Relaxed structures from a DFT study of an adlayer of hfac on Ir(111)

They can include metastable forms and reference structures, such as a clean host or a free molecule. Learned potentials proposed many of the starting structures, and made any amorphous part.

A slab (C20F24H4Ir150O8), relaxed in rev-vdW-DF2 with the first 100 atoms held:
206
Lattice="13.643 0 0 -6.8215 11.8152 0 0 0 32.5" pbc="T T F"
Ir 1.364 0.788 6
Ir 4.093 0.788 6
Ir 6.821 0.788 6
Ir 9.55 0.788 6
Ir 12.279 0.788 6
Ir 0 3.151 6
Ir 2.729 3.151 6
Ir 5.457 3.151 6
Ir 8.186 3.151 6
Ir 10.914 3.151 6
Ir -1.364 5.514 6
Ir 1.364 5.514 6
Ir 4.093 5.514 6
Ir 6.822 5.514 6
Ir 9.55 5.514 6
Ir -2.729 7.877 6
Ir 0 7.877 6
Ir 2.729 7.877 6
Ir 5.457 7.877 6
Ir 8.186 7.877 6
Ir -4.093 10.24 6
Ir -1.364 10.24 6
Ir 1.364 10.24 6
Ir 4.093 10.24 6
Ir 6.822 10.24 6
Ir 0 0 8.228
Ir 2.729 0 8.228
Ir 5.457 0 8.228
Ir 8.186 0 8.228
Ir 10.914 0 8.228
Ir -1.364 2.363 8.228
Ir 1.364 2.363 8.228
Ir 4.093 2.363 8.228
Ir 6.822 2.363 8.228
Ir 9.55 2.363 8.228
Ir -2.729 4.726 8.228
Ir 0 4.726 8.228
Ir 2.729 4.726 8.228
Ir 5.457 4.726 8.228
Ir 8.186 4.726 8.228
Ir -4.093 7.089 8.228
Ir -1.364 7.089 8.228
Ir 1.364 7.089 8.228
Ir 4.093 7.089 8.228
Ir 6.821 7.089 8.228
Ir -5.457 9.452 8.228
Ir -2.729 9.452 8.228
Ir 0 9.452 8.228
Ir 2.729 9.452 8.228
Ir 5.457 9.452 8.228
Ir 0 1.575 10.456
Ir 2.729 1.575 10.456
Ir 5.457 1.575 10.456
Ir 8.186 1.575 10.456
Ir 10.914 1.575 10.456
Ir -1.364 3.938 10.456
Ir 1.364 3.938 10.456
Ir 4.093 3.938 10.456
Ir 6.822 3.938 10.456
Ir 9.55 3.938 10.456
Ir -2.729 6.301 10.456
Ir 0 6.301 10.456
Ir 2.729 6.301 10.456
Ir 5.457 6.301 10.456
Ir 8.186 6.301 10.456
Ir -4.093 8.665 10.456
Ir -1.364 8.665 10.456
Ir 1.364 8.665 10.456
Ir 4.093 8.665 10.456
Ir 6.821 8.665 10.456
Ir -5.457 11.027 10.456
Ir -2.729 11.027 10.456
Ir 0 11.027 10.456
Ir 2.729 11.027 10.456
Ir 5.457 11.027 10.456
Ir 1.364 0.788 12.684
Ir 4.093 0.788 12.684
Ir 6.821 0.788 12.684
Ir 9.55 0.788 12.684
Ir 12.279 0.788 12.684
Ir 0 3.151 12.684
Ir 2.729 3.151 12.684
Ir 5.457 3.151 12.684
Ir 8.186 3.151 12.684
Ir 10.914 3.151 12.684
Ir -1.364 5.514 12.684
Ir 1.364 5.514 12.684
Ir 4.093 5.514 12.684
Ir 6.822 5.514 12.684
Ir 9.55 5.514 12.684
Ir -2.729 7.877 12.684
Ir 0 7.877 12.684
Ir 2.729 7.877 12.684
Ir 5.457 7.877 12.684
Ir 8.186 7.877 12.684
Ir -4.093 10.24 12.684
Ir -1.364 10.24 12.684
Ir 1.364 10.24 12.684
Ir 4.093 10.24 12.684
Ir 6.822 10.24 12.684
Ir 2.731 0.007 14.933
Ir 5.453 0.008 14.919
Ir 8.2 0.004 14.917
Ir 10.918 -0.001 14.901
Ir 4.086 2.349 14.924
Ir -1.362 2.373 14.935
Ir 1.36 2.358 14.903
Ir 6.811 2.365 14.918
Ir 9.542 2.37 14.919
Ir -0.016 4.728 14.924
Ir 2.729 4.725 14.891
Ir 5.46 4.722 14.891
Ir 8.183 4.72 14.874
Ir 10.913 4.723 14.921
Ir -4.081 7.083 14.9
Ir -1.366 7.079 14.887
Ir 1.357 7.085 14.894
Ir 4.092 7.104 14.897
Ir 6.824 7.108 14.903
Ir -0.009 9.443 14.906
Ir -2.716 9.456 14.924
Ir 2.742 9.465 14.922
Ir 5.457 9.466 14.9
Ir 8.177 9.456 14.922
Ir 0.007 0.004 14.95
Ir 10.907 1.567 17.047
Ir 8.182 6.303 17.039
Ir -4.096 8.635 17.042
Ir 0.023 11.018 17.041
Ir -0.017 1.578 17.099
Ir 5.443 1.587 17.129
Ir -1.353 3.933 17.127
Ir 4.081 3.949 17.066
Ir 9.528 3.948 17.081
Ir 1.395 3.992 17.065
Ir -2.737 6.299 17.146
Ir 2.735 6.303 17.072
Ir 5.447 6.261 17.051
Ir 6.842 8.62 17.091
Ir -1.325 8.684 17.099
Ir 1.406 8.658 17.058
Ir -2.719 11.031 17.114
Ir 2.716 11.019 17.143
Ir 5.43 11.026 17.147
Ir 2.682 1.609 17.225
Ir 8.165 1.57 17.162
Ir 6.822 3.952 17.168
Ir 0.006 6.33 17.198
Ir 4.127 8.625 17.219
Ir -5.415 11.005 17.16
O 0.42 1.65 19.038
O 8.981 4.198 19.018
O -1.007 8.307 19.042
O 6.381 8.47 19.027
C 1.736 1.242 19.136
C 7.712 3.66 19.088
C -0.776 6.954 19.106
C 5.09 8.932 19.121
O 5.617 1.314 19.203
C 7.884 2.111 19.233
O -1.638 3.904 19.218
C -2.177 6.248 19.213
C 5.164 10.497 19.202
O -2.784 10.816 19.189
C -5.1 11.492 19.243
O 2.878 11.249 19.258
C 6.738 1.397 19.759
H 8.791 1.921 19.82
C -2.101 4.912 19.798
H -2.836 6.902 19.799
H 6.055 10.743 19.787
C -3.897 10.862 19.759
C 3.999 11.115 19.799
H -5.959 11.211 19.866
F 7.027 5.694 20.145
F 2.479 3.29 20.153
C 6.95 4.351 20.242
F 4.256 6.934 20.168
F 1.298 7.457 20.153
F 5.64 4.002 20.269
C 0.191 6.706 20.277
C 2.29 1.973 20.381
F 0.573 5.411 20.365
C 4.482 8.248 20.364
F 3.315 8.83 20.731
F 3.462 1.449 20.799
F -4.523 8.854 20.791
F 0.35 11.137 20.781
C 6.853 0.604 21.087
F 10.863 1.242 21.12
C -3.974 10.066 21.084
C 4.118 11.711 21.227
C -2.508 4.681 21.286
F 1.416 1.859 21.41
F 10.247 3.684 21.404
F 7.473 3.999 21.443
F 5.326 8.364 21.418
F -0.398 7.041 21.454
F -2.77 9.868 21.622
F 5.703 0.602 21.769
F -3.056 5.793 21.815
F 5.296 11.406 21.803
F 7.813 1.113 21.877
F -1.418 4.353 22.006
F -4.767 10.676 21.984
F 3.134 11.283 22.026

A slab (C20F24H4Ir150O8), relaxed in rev-vdW-DF2 with the first 100 atoms held:
206
Lattice="13.643 0 0 -6.8215 11.8152 0 0 0 32.5" pbc="T T F"
Ir 1.364 0.788 6
Ir 4.093 0.788 6
Ir 6.821 0.788 6
Ir 9.55 0.788 6
Ir 12.279 0.788 6
Ir 0 3.151 6
Ir 2.729 3.151 6
Ir 5.457 3.151 6
Ir 8.186 3.151 6
Ir 10.914 3.151 6
Ir -1.364 5.514 6
Ir 1.364 5.514 6
Ir 4.093 5.514 6
Ir 6.822 5.514 6
Ir 9.55 5.514 6
Ir -2.729 7.877 6
Ir 0 7.877 6
Ir 2.729 7.877 6
Ir 5.457 7.877 6
Ir 8.186 7.877 6
Ir -4.093 10.24 6
Ir -1.364 10.24 6
Ir 1.364 10.24 6
Ir 4.093 10.24 6
Ir 6.822 10.24 6
Ir 0 0 8.228
Ir 2.729 0 8.228
Ir 5.457 0 8.228
Ir 8.186 0 8.228
Ir 10.914 0 8.228
Ir -1.364 2.363 8.228
Ir 1.364 2.363 8.228
Ir 4.093 2.363 8.228
Ir 6.822 2.363 8.228
Ir 9.55 2.363 8.228
Ir -2.729 4.726 8.228
Ir 0 4.726 8.228
Ir 2.729 4.726 8.228
Ir 5.457 4.726 8.228
Ir 8.186 4.726 8.228
Ir -4.093 7.089 8.228
Ir -1.364 7.089 8.228
Ir 1.364 7.089 8.228
Ir 4.093 7.089 8.228
Ir 6.821 7.089 8.228
Ir -5.457 9.452 8.228
Ir -2.729 9.452 8.228
Ir 0 9.452 8.228
Ir 2.729 9.452 8.228
Ir 5.457 9.452 8.228
Ir 0 1.575 10.456
Ir 2.729 1.575 10.456
Ir 5.457 1.575 10.456
Ir 8.186 1.575 10.456
Ir 10.914 1.575 10.456
Ir -1.364 3.938 10.456
Ir 1.364 3.938 10.456
Ir 4.093 3.938 10.456
Ir 6.822 3.938 10.456
Ir 9.55 3.938 10.456
Ir -2.729 6.301 10.456
Ir 0 6.301 10.456
Ir 2.729 6.301 10.456
Ir 5.457 6.301 10.456
Ir 8.186 6.301 10.456
Ir -4.093 8.665 10.456
Ir -1.364 8.665 10.456
Ir 1.364 8.665 10.456
Ir 4.093 8.665 10.456
Ir 6.821 8.665 10.456
Ir -5.457 11.027 10.456
Ir -2.729 11.027 10.456
Ir 0 11.027 10.456
Ir 2.729 11.027 10.456
Ir 5.457 11.027 10.456
Ir 1.364 0.788 12.684
Ir 4.093 0.788 12.684
Ir 6.821 0.788 12.684
Ir 9.55 0.788 12.684
Ir 12.279 0.788 12.684
Ir 0 3.151 12.684
Ir 2.729 3.151 12.684
Ir 5.457 3.151 12.684
Ir 8.186 3.151 12.684
Ir 10.914 3.151 12.684
Ir -1.364 5.514 12.684
Ir 1.364 5.514 12.684
Ir 4.093 5.514 12.684
Ir 6.822 5.514 12.684
Ir 9.55 5.514 12.684
Ir -2.729 7.877 12.684
Ir 0 7.877 12.684
Ir 2.729 7.877 12.684
Ir 5.457 7.877 12.684
Ir 8.186 7.877 12.684
Ir -4.093 10.24 12.684
Ir -1.364 10.24 12.684
Ir 1.364 10.24 12.684
Ir 4.093 10.24 12.684
Ir 6.822 10.24 12.684
Ir 2.731 0.006 14.933
Ir 5.454 0.008 14.918
Ir 8.2 0.004 14.917
Ir 10.918 -0.001 14.901
Ir 4.086 2.349 14.924
Ir -1.362 2.373 14.935
Ir 1.36 2.358 14.903
Ir 6.811 2.365 14.917
Ir 9.542 2.37 14.919
Ir -0.016 4.728 14.924
Ir 2.729 4.725 14.891
Ir 5.46 4.722 14.891
Ir 8.183 4.72 14.874
Ir 10.912 4.723 14.921
Ir -4.081 7.083 14.9
Ir -1.366 7.079 14.887
Ir 1.357 7.085 14.894
Ir 4.092 7.104 14.897
Ir 6.824 7.108 14.903
Ir -0.009 9.443 14.906
Ir -2.716 9.456 14.924
Ir 2.742 9.465 14.922
Ir 5.457 9.465 14.9
Ir 8.177 9.456 14.922
Ir 0.007 0.004 14.95
Ir 10.907 1.567 17.047
Ir 8.182 6.303 17.039
Ir -4.096 8.634 17.042
Ir 0.023 11.018 17.041
Ir -0.016 1.578 17.1
Ir 5.443 1.587 17.128
Ir -1.354 3.933 17.127
Ir 4.081 3.949 17.066
Ir 9.528 3.948 17.081
Ir 1.394 3.992 17.065
Ir -2.737 6.298 17.146
Ir 2.735 6.303 17.072
Ir 5.447 6.261 17.051
Ir 6.842 8.619 17.091
Ir -1.325 8.683 17.099
Ir 1.406 8.658 17.058
Ir -2.719 11.031 17.114
Ir 2.716 11.019 17.143
Ir 5.431 11.026 17.146
Ir 2.682 1.609 17.225
Ir 8.165 1.569 17.161
Ir 6.822 3.951 17.167
Ir 0.005 6.33 17.197
Ir 4.127 8.625 17.218
Ir -5.415 11.005 17.16
O 0.422 1.651 19.038
O 8.979 4.196 19.018
O -1.006 8.306 19.042
O 6.378 8.467 19.027
C 1.738 1.242 19.135
C 7.71 3.658 19.088
C -0.776 6.953 19.106
C 5.088 8.932 19.12
O 5.617 1.312 19.202
C 7.884 2.109 19.233
O -1.639 3.903 19.219
C -2.177 6.247 19.213
C 5.167 10.496 19.201
O -2.784 10.814 19.189
C -5.1 11.493 19.243
O 2.883 11.255 19.258
C 6.739 1.391 19.756
H 8.792 1.92 19.819
C -2.101 4.912 19.798
H -2.836 6.902 19.799
H 6.059 10.74 19.785
C -3.898 10.859 19.758
C 4.006 11.122 19.797
H -5.959 11.212 19.866
F 1.302 7.451 20.149
F 2.482 3.29 20.152
C 6.946 4.347 20.242
F 7.033 5.689 20.154
F 4.257 6.937 20.174
F 5.634 4.006 20.259
C 0.192 6.704 20.276
C 2.292 1.973 20.38
F 0.57 5.407 20.364
C 4.478 8.252 20.364
F 3.309 8.833 20.725
F 3.465 1.449 20.798
F -4.544 8.856 20.786
F 0.355 11.123 20.758
C 6.857 0.586 21.076
F 10.849 1.257 21.108
C -3.978 10.06 21.08
C 4.128 11.728 21.22
C -2.505 4.682 21.288
F 1.419 1.859 21.41
F 10.234 3.7 21.405
F 7.46 3.983 21.444
F 5.32 8.377 21.419
F -0.393 7.04 21.454
F -2.774 9.844 21.612
F 5.706 0.576 21.758
F -3.032 5.801 21.823
F 5.317 11.447 21.786
F 7.816 1.089 21.871
F -1.417 4.332 22.002
F -4.759 10.677 21.986
F 3.16 11.287 22.03

A slab (C20F24H4Ir150O8), relaxed in rev-vdW-DF2 with the first 100 atoms held:
206
Lattice="13.643 0 0 -6.8215 11.8152 0 0 0 32.5" pbc="T T F"
Ir 1.364 0.788 6
Ir 4.093 0.788 6
Ir 6.821 0.788 6
Ir 9.55 0.788 6
Ir 12.279 0.788 6
Ir 0 3.151 6
Ir 2.729 3.151 6
Ir 5.457 3.151 6
Ir 8.186 3.151 6
Ir 10.914 3.151 6
Ir -1.364 5.514 6
Ir 1.364 5.514 6
Ir 4.093 5.514 6
Ir 6.822 5.514 6
Ir 9.55 5.514 6
Ir -2.729 7.877 6
Ir 0 7.877 6
Ir 2.729 7.877 6
Ir 5.457 7.877 6
Ir 8.186 7.877 6
Ir -4.093 10.24 6
Ir -1.364 10.24 6
Ir 1.364 10.24 6
Ir 4.093 10.24 6
Ir 6.822 10.24 6
Ir 0 0 8.228
Ir 2.729 0 8.228
Ir 5.457 0 8.228
Ir 8.186 0 8.228
Ir 10.914 0 8.228
Ir -1.364 2.363 8.228
Ir 1.364 2.363 8.228
Ir 4.093 2.363 8.228
Ir 6.822 2.363 8.228
Ir 9.55 2.363 8.228
Ir -2.729 4.726 8.228
Ir 0 4.726 8.228
Ir 2.729 4.726 8.228
Ir 5.457 4.726 8.228
Ir 8.186 4.726 8.228
Ir -4.093 7.089 8.228
Ir -1.364 7.089 8.228
Ir 1.364 7.089 8.228
Ir 4.093 7.089 8.228
Ir 6.821 7.089 8.228
Ir -5.457 9.452 8.228
Ir -2.729 9.452 8.228
Ir 0 9.452 8.228
Ir 2.729 9.452 8.228
Ir 5.457 9.452 8.228
Ir 0 1.575 10.456
Ir 2.729 1.575 10.456
Ir 5.457 1.575 10.456
Ir 8.186 1.575 10.456
Ir 10.914 1.575 10.456
Ir -1.364 3.938 10.456
Ir 1.364 3.938 10.456
Ir 4.093 3.938 10.456
Ir 6.822 3.938 10.456
Ir 9.55 3.938 10.456
Ir -2.729 6.301 10.456
Ir 0 6.301 10.456
Ir 2.729 6.301 10.456
Ir 5.457 6.301 10.456
Ir 8.186 6.301 10.456
Ir -4.093 8.665 10.456
Ir -1.364 8.665 10.456
Ir 1.364 8.665 10.456
Ir 4.093 8.665 10.456
Ir 6.821 8.665 10.456
Ir -5.457 11.027 10.456
Ir -2.729 11.027 10.456
Ir 0 11.027 10.456
Ir 2.729 11.027 10.456
Ir 5.457 11.027 10.456
Ir 1.364 0.788 12.684
Ir 4.093 0.788 12.684
Ir 6.821 0.788 12.684
Ir 9.55 0.788 12.684
Ir 12.279 0.788 12.684
Ir 0 3.151 12.684
Ir 2.729 3.151 12.684
Ir 5.457 3.151 12.684
Ir 8.186 3.151 12.684
Ir 10.914 3.151 12.684
Ir -1.364 5.514 12.684
Ir 1.364 5.514 12.684
Ir 4.093 5.514 12.684
Ir 6.822 5.514 12.684
Ir 9.55 5.514 12.684
Ir -2.729 7.877 12.684
Ir 0 7.877 12.684
Ir 2.729 7.877 12.684
Ir 5.457 7.877 12.684
Ir 8.186 7.877 12.684
Ir -4.093 10.24 12.684
Ir -1.364 10.24 12.684
Ir 1.364 10.24 12.684
Ir 4.093 10.24 12.684
Ir 6.822 10.24 12.684
Ir 0.002 0.003 14.9
Ir 2.719 0.009 14.892
Ir 5.454 0.006 14.868
Ir 8.194 0.007 14.899
Ir 10.904 0.016 14.924
Ir 1.333 2.347 14.918
Ir 4.094 2.382 14.924
Ir 9.539 2.359 14.901
Ir 12.274 2.352 14.948
Ir -0.005 4.735 14.892
Ir 2.74 4.711 14.892
Ir 5.476 4.721 14.896
Ir 8.185 4.718 14.943
Ir 10.903 4.72 14.929
Ir -1.368 7.082 14.914
Ir 1.365 7.092 14.883
Ir 4.105 7.08 14.88
Ir 6.839 7.076 14.904
Ir 9.55 7.083 14.937
Ir 0.008 9.437 14.914
Ir -5.455 9.479 14.916
Ir -2.727 9.469 14.92
Ir 2.728 9.462 14.926
Ir 5.462 9.454 14.873
Ir 6.803 2.358 14.987
Ir 2.718 6.295 17.024
Ir -4.096 8.694 17.047
Ir 4.122 8.653 17.04
Ir 0.008 11.028 17.035
Ir 5.445 11.005 17.046
Ir 5.447 1.533 17.128
Ir 2.72 1.625 17.112
Ir 9.564 3.949 17.082
Ir -1.329 3.966 17.069
Ir 1.347 3.954 17.056
Ir 4.059 3.965 17.098
Ir -2.706 6.314 17.138
Ir 8.164 6.342 17.127
Ir -1.371 8.661 17.148
Ir 1.385 8.657 17.088
Ir 6.804 8.674 17.067
Ir -2.673 11.004 17.07
Ir 2.765 11.018 17.126
Ir 8.168 1.531 17.159
Ir -0.006 1.573 17.151
Ir 10.892 1.626 17.224
Ir 6.806 3.953 17.17
Ir 0.021 6.312 17.194
Ir 5.437 6.326 17.154
Ir -5.454 11.012 17.283
O 4.465 0.373 18.827
C 3.158 0.905 19.041
O 9.783 3.606 19.036
O 4.122 4.628 18.998
O 1.301 8.122 19.023
O 0.155 1.092 19.139
C 10.076 2.26 19.139
C 5.219 5.449 19.082
C 0.217 7.274 19.1
C 8.712 1.499 19.244
C 6.49 4.534 19.239
O 8.254 6.15 19.203
O -2.825 6.592 19.219
C -1.035 8.191 19.229
O 2.517 10.981 19.198
C -4.617 11.571 19.206
C -6.043 11.732 19.288
C -2.235 7.569 19.739
H -4.196 10.71 19.734
C 8.783 0.141 19.758
H 8.021 2.105 19.844
H 6.202 3.665 19.843
C 7.633 5.241 19.796
H -0.758 9.092 19.791
F 5.61 10.476 19.84
F 3.827 7.175 19.999
F 1.539 5.548 20.115
C 4.944 6.453 20.225
C 6.878 10.758 20.237
C 3.191 1.807 20.3
F -1.551 2.85 20.278
F 2.278 2.789 20.267
C 0.449 6.318 20.293
F 7.534 9.582 20.344
C 10.974 2.116 20.384
F 5.962 7.331 20.387
F 4.413 2.352 20.485
F -0.607 5.496 20.499
F 11.302 0.825 20.613
F -0.085 11.364 20.73
F -4.154 7.882 21.143
C -2.841 8.113 21.059
F -2.651 9.458 21.127
C 1.22 11.589 21.066
C 8.09 4.986 21.265
F 2.934 1.052 21.407
F 9.41 5.128 21.408
F 4.772 5.793 21.394
F 0.633 7.037 21.428
F 10.313 2.542 21.492
F 6.811 11.304 21.466
F 7.74 3.734 21.644
F 1.711 10.48 21.623
F 8.069 0.771 21.963
F 7.481 5.854 22.097
F -2.226 7.551 22.115

A slab (C25F30H5Ir150O10), relaxed in rev-vdW-DF2 with the first 100 atoms held:
220
Lattice="13.643 0 0 -6.8215 11.8152 0 0 0 32.5" pbc="T T F"
Ir 1.364 0.788 6
Ir 4.093 0.788 6
Ir 6.821 0.788 6
Ir 9.55 0.788 6
Ir 12.279 0.788 6
Ir 0 3.151 6
Ir 2.729 3.151 6
Ir 5.457 3.151 6
Ir 8.186 3.151 6
Ir 10.914 3.151 6
Ir -1.364 5.514 6
Ir 1.364 5.514 6
Ir 4.093 5.514 6
Ir 6.822 5.514 6
Ir 9.55 5.514 6
Ir -2.729 7.877 6
Ir 0 7.877 6
Ir 2.729 7.877 6
Ir 5.457 7.877 6
Ir 8.186 7.877 6
Ir -4.093 10.24 6
Ir -1.364 10.24 6
Ir 1.364 10.24 6
Ir 4.093 10.24 6
Ir 6.822 10.24 6
Ir 0 0 8.228
Ir 2.729 0 8.228
Ir 5.457 0 8.228
Ir 8.186 0 8.228
Ir 10.914 0 8.228
Ir -1.364 2.363 8.228
Ir 1.364 2.363 8.228
Ir 4.093 2.363 8.228
Ir 6.822 2.363 8.228
Ir 9.55 2.363 8.228
Ir -2.729 4.726 8.228
Ir 0 4.726 8.228
Ir 2.729 4.726 8.228
Ir 5.457 4.726 8.228
Ir 8.186 4.726 8.228
Ir -4.093 7.089 8.228
Ir -1.364 7.089 8.228
Ir 1.364 7.089 8.228
Ir 4.093 7.089 8.228
Ir 6.821 7.089 8.228
Ir -5.457 9.452 8.228
Ir -2.729 9.452 8.228
Ir 0 9.452 8.228
Ir 2.729 9.452 8.228
Ir 5.457 9.452 8.228
Ir 0 1.575 10.456
Ir 2.729 1.575 10.456
Ir 5.457 1.575 10.456
Ir 8.186 1.575 10.456
Ir 10.914 1.575 10.456
Ir -1.364 3.938 10.456
Ir 1.364 3.938 10.456
Ir 4.093 3.938 10.456
Ir 6.822 3.938 10.456
Ir 9.55 3.938 10.456
Ir -2.729 6.301 10.456
Ir 0 6.301 10.456
Ir 2.729 6.301 10.456
Ir 5.457 6.301 10.456
Ir 8.186 6.301 10.456
Ir -4.093 8.665 10.456
Ir -1.364 8.665 10.456
Ir 1.364 8.665 10.456
Ir 4.093 8.665 10.456
Ir 6.821 8.665 10.456
Ir -5.457 11.027 10.456
Ir -2.729 11.027 10.456
Ir 0 11.027 10.456
Ir 2.729 11.027 10.456
Ir 5.457 11.027 10.456
Ir 1.364 0.788 12.684
Ir 4.093 0.788 12.684
Ir 6.821 0.788 12.684
Ir 9.55 0.788 12.684
Ir 12.279 0.788 12.684
Ir 0 3.151 12.684
Ir 2.729 3.151 12.684
Ir 5.457 3.151 12.684
Ir 8.186 3.151 12.684
Ir 10.914 3.151 12.684
Ir -1.364 5.514 12.684
Ir 1.364 5.514 12.684
Ir 4.093 5.514 12.684
Ir 6.822 5.514 12.684
Ir 9.55 5.514 12.684
Ir -2.729 7.877 12.684
Ir 0 7.877 12.684
Ir 2.729 7.877 12.684
Ir 5.457 7.877 12.684
Ir 8.186 7.877 12.684
Ir -4.093 10.24 12.684
Ir -1.364 10.24 12.684
Ir 1.364 10.24 12.684
Ir 4.093 10.24 12.684
Ir 6.822 10.24 12.684
Ir 0.005 0.008 14.888
Ir 2.718 0.007 14.907
Ir 5.469 0.011 14.916
Ir 8.189 0 14.94
Ir -1.352 2.374 14.916
Ir 1.367 2.363 14.94
Ir 4.091 2.354 14.916
Ir 6.827 2.371 14.888
Ir 9.539 2.37 14.907
Ir 0.005 4.734 14.888
Ir 2.718 4.734 14.907
Ir 5.469 4.737 14.916
Ir 8.189 4.726 14.94
Ir 10.912 4.717 14.916
Ir -1.352 7.1 14.916
Ir 1.367 7.089 14.94
Ir 4.091 7.08 14.916
Ir 6.827 7.097 14.888
Ir 9.539 7.097 14.907
Ir -2.731 9.443 14.916
Ir -5.455 9.452 14.94
Ir 0.005 9.46 14.888
Ir 2.718 9.46 14.907
Ir 5.469 9.463 14.916
Ir 4.091 11.806 14.916
Ir 10.893 1.587 17.034
Ir 4.071 3.95 17.034
Ir -2.75 6.314 17.034
Ir 4.071 8.677 17.034
Ir -2.75 11.04 17.034
Ir 2.714 1.602 17.14
Ir 5.423 1.585 17.069
Ir 8.179 1.602 17.146
Ir -1.399 3.948 17.069
Ir 1.358 3.965 17.146
Ir 9.536 3.965 17.14
Ir 2.714 6.328 17.14
Ir 5.423 6.311 17.069
Ir 8.18 6.327 17.146
Ir -4.107 8.691 17.14
Ir -1.398 8.674 17.069
Ir 1.358 8.691 17.146
Ir 5.423 11.037 17.069
Ir -5.464 11.054 17.146
Ir 2.714 11.054 17.14
Ir -0.033 1.583 17.183
Ir 6.788 3.946 17.183
Ir -0.033 6.309 17.183
Ir 6.788 8.672 17.183
Ir -0.033 11.035 17.183
O 5.487 2.191 18.965
O -1.335 4.555 18.965
O 5.487 6.917 18.965
O -1.334 9.28 18.965
O 5.486 11.645 18.965
C -0.233 0.634 19.115
C 6.589 2.997 19.115
C -0.233 5.36 19.115
C 6.589 7.723 19.115
C -0.232 10.086 19.115
O 2.851 1.336 19.248
C 7.87 2.11 19.195
O 9.672 3.7 19.248
C 1.048 4.473 19.195
O 2.85 6.062 19.249
C 7.87 6.835 19.195
O -3.971 8.425 19.249
C 1.049 9.199 19.195
O 2.851 10.789 19.248
C -5.773 11.562 19.195
C 2.178 0.437 19.795
H 7.624 1.218 19.77
C 9 2.801 19.795
H 0.801 3.58 19.77
C 2.178 5.163 19.796
H 7.623 5.943 19.77
C 8.999 7.526 19.796
H 0.803 8.307 19.77
C 2.179 9.89 19.795
H -6.02 10.67 19.769
F 12.183 2.35 20.225
F 5.359 4.711 20.225
F -1.464 7.074 20.224
F 5.36 9.439 20.223
F -1.461 11.801 20.225
C -0.53 1.408 20.416
C 6.29 3.771 20.417
C -0.532 6.134 20.416
C 6.29 8.498 20.416
C -0.53 10.86 20.416
F 0.576 2.034 20.927
F 7.396 4.399 20.927
F 0.573 6.762 20.927
F 7.397 9.124 20.926
F 0.576 11.488 20.925
F 10.014 1.147 21.106
F 3.189 3.509 21.107
F 10.011 5.872 21.108
F 3.192 8.236 21.106
F -3.63 10.597 21.105
C 9.424 2.359 21.227
C 2.6 4.721 21.228
C 9.422 7.084 21.228
C 2.603 9.448 21.226
C -4.219 11.809 21.226
F 12.678 0.571 21.378
F 5.856 2.934 21.378
F -0.966 5.297 21.378
F 5.855 7.661 21.378
F -0.964 10.024 21.379
F 3.442 0.852 21.805
F 10.264 3.218 21.804
F 3.44 5.579 21.806
F -3.382 7.942 21.806
F 3.444 10.307 21.803
F 8.358 2.196 22.034
F 1.534 4.559 22.034
F 8.355 6.922 22.034
F 1.538 9.287 22.034
F -5.286 11.645 22.033
